Relaxed crystal structures

KSb3Te2 (P-3m1), relaxed in r2SCAN:
{"group": "P-3m1", "cell": {"a": 4.427, "c": 11.922}, "sites": [["K", "1a", 0, 0, 0], ["Sb", "1b", 0, 0, 0.5], ["Sb", "2d", "1/3", "2/3", 0.3538], ["Te", "2d", "1/3", "2/3", 0.7951]]}

Ge3AsTe2 (R-3m), relaxed in r2SCAN+rVV10:
{"group": "R-3m", "cell": {"a": 4.012, "c": 67.435}, "sites": [["Ge", "6c", 0, 0, 0.0182], ["As", "6c", 0, 0, 0.3665], ["Ge", "6c", 0, 0, 0.7297], ["Te", "6c", 0, 0, 0.085], ["Ge", "6c", 0, 0, 0.4536], ["Te", "6c", 0, 0, 0.8088]]}

NaAs3Te2 (P-3m1), relaxed in r2SCAN:
{"group": "P-3m1", "cell": {"a": 4.042, "c": 10.784}, "sites": [["Na", "1a", 0, 0, 0], ["As", "1b", 0, 0, 0.5], ["As", "2d", "1/3", "2/3", 0.3643], ["Te", "2d", "1/3", "2/3", 0.7951]]}

Ga3SbTe2 (P3m1), relaxed in r2SCAN+rVV10:
{"group": "P3m1", "cell": {"a": 4.173, "c": 11.853}, "sites": [["Te", "1b", "1/3", "2/3", 0.1], ["Ga", "1a", 0, 0, 0.2035], ["Ga", "1a", 0, 0, 0.4092], ["Sb", "1b", "1/3", "2/3", 0.4913], ["Ga", "1b", "1/3", "2/3", 0.7098], ["Te", "1c", "2/3", "1/3", 0.8106]]}

CsSb3Te2 (P-3m1), relaxed in r2SCAN+rVV10:
{"group": "P-3m1", "cell": {"a": 4.419, "c": 12.571}, "sites": [["Cs", "1a", 0, 0, 0], ["Sb", "1b", 0, 0, 0.5], ["Sb", "2d", "1/3", "2/3", 0.3621], ["Te", "2d", "1/3", "2/3", 0.7781]]}

CsSb3Te2 (Cm), relaxed in r2SCAN+rVV10:
{"group": "Cm", "cell": {"a": 7.976, "b": 4.414, "c": 12.44, "beta": 88.95}, "sites": [["Cs", "2a", 0, 0, 0], ["Sb", "2a", 0.03, 0, 0.4982], ["Sb", "2a", 0.4031, 0, 0.3589], ["Sb", "2a", 0.7327, 0, 0.6368], ["Te", "2a", 0.3409, 0, 0.7784], ["Te", "2a", 0.6816, 0, 0.2169]]}

CsSb3Te2 (Cm), relaxed in r2SCAN:
{"group": "Cm", "cell": {"a": 8.201, "b": 4.449, "c": 12.451, "beta": 88.52}, "sites": [["Cs", "2a", 0, 0, 0], ["Sb", "2a", 0.0305, 0, 0.4972], ["Sb", "2a", 0.4122, 0, 0.3578], ["Sb", "2a", 0.7399, 0, 0.6353], ["Te", "2a", 0.3389, 0, 0.7763], ["Te", "2a", 0.6822, 0, 0.2161]]}

CsSb3Te2 (C2), relaxed in r2SCAN+rVV10:
{"group": "C2", "cell": {"a": 7.64, "b": 4.631, "c": 12.423, "beta": 91.32}, "sites": [["Cs", "2a", 0, 0, 0], ["Sb", "2b", 0, 0.9497, 0.5], ["Sb", "4c", 0.172, 0.3796, 0.6392], ["Te", "4c", 0.1611, 0.4801, 0.219]]}
